Relaxed point defects in AlLiRh2 (Fm-3m)

Each is one defect in a periodic cell, named by the atoms that it adds and removes. Nearby atoms may have rearranged, and its site needn't be the most stable one. Unless it was free, the lattice is the bulk crystal's, which may come from another functional.

One Al vacancy (Al15Li16Rh32), relaxed in r2SCAN:
63
Lattice="-5.8706 5.8706 -5.8706 -5.8706 -5.8706 -5.8706 -5.8706 -5.8706 5.8706" pbc="T T T"
Al -11.736 -2.967 -8.773
Al -8.806 -0.005 -8.806
Rh -10.28 -1.469 -7.355
Rh -7.349 -4.353 -7.349
Rh -7.342 -1.481 -7.342
Rh -7.334 1.447 -7.334
Li -5.97 3.066 -5.97
Li -14.696 -5.865 -5.865
Al -11.758 -5.863 -5.863
Li -11.734 -2.95 -5.877
Li -5.865 -2.955 -5.865
Al -8.837 -2.903 -5.865
Li -8.821 -0.007 -5.864
Al -5.863 -0.017 -5.863
Rh -7.349 -7.349 -4.353
Rh -13.233 -4.391 -4.391
Rh -10.238 -4.433 -4.433
Rh -7.364 -4.41 -4.41
Rh -4.422 -4.422 -4.422
Rh -10.296 -1.459 -4.376
Rh -7.339 -1.484 -4.409
Rh -4.391 -1.492 -4.391
Rh -7.33 1.494 -4.426
Rh -4.433 1.504 -4.433
Rh -4.41 4.377 -4.41
Al -11.736 -8.773 -2.967
Li -11.734 -5.877 -2.95
Li -5.865 -5.865 -2.955
Al -11.711 -2.985 -2.985
Li -8.807 -2.95 -2.95
Al -8.773 0.005 -2.967
Li -5.877 0.007 -2.95
Al -2.985 0.03 -2.985
Li -2.95 2.934 -2.95
Al -8.837 -5.865 -2.903
Al -5.875 -2.935 -2.935
Li -2.859 -2.859 -2.859
Rh -10.28 -7.355 -1.469
Rh -7.342 -7.342 -1.481
Rh -10.296 -4.376 -1.459
Rh -7.339 -4.409 -1.484
Rh -4.391 -4.391 -1.492
Rh -10.224 -1.479 -1.479
Rh -7.351 -1.472 -1.472
Rh -4.424 -1.464 -1.464
Rh -4.376 1.445 -1.459
Rh -7.355 1.461 -1.469
Li -2.804 -0.099 -0.099
Rh -0.056 -0.056 -0.056
Al -8.806 -8.806 -0.005
Li -8.821 -5.864 -0.007
Al -5.863 -5.863 -0.017
Al -8.773 -2.967 0.005
Li -5.877 -2.95 0.007
Al -2.985 -2.985 0.03
Rh -7.334 -7.334 1.447
Rh -4.376 -1.459 1.445
Rh -7.33 -4.426 1.494
Rh -4.433 -4.433 1.504
Rh -7.355 -1.469 1.461
Li -2.95 -2.95 2.934
Li -5.97 -5.97 3.066
Rh -4.41 -4.41 4.377
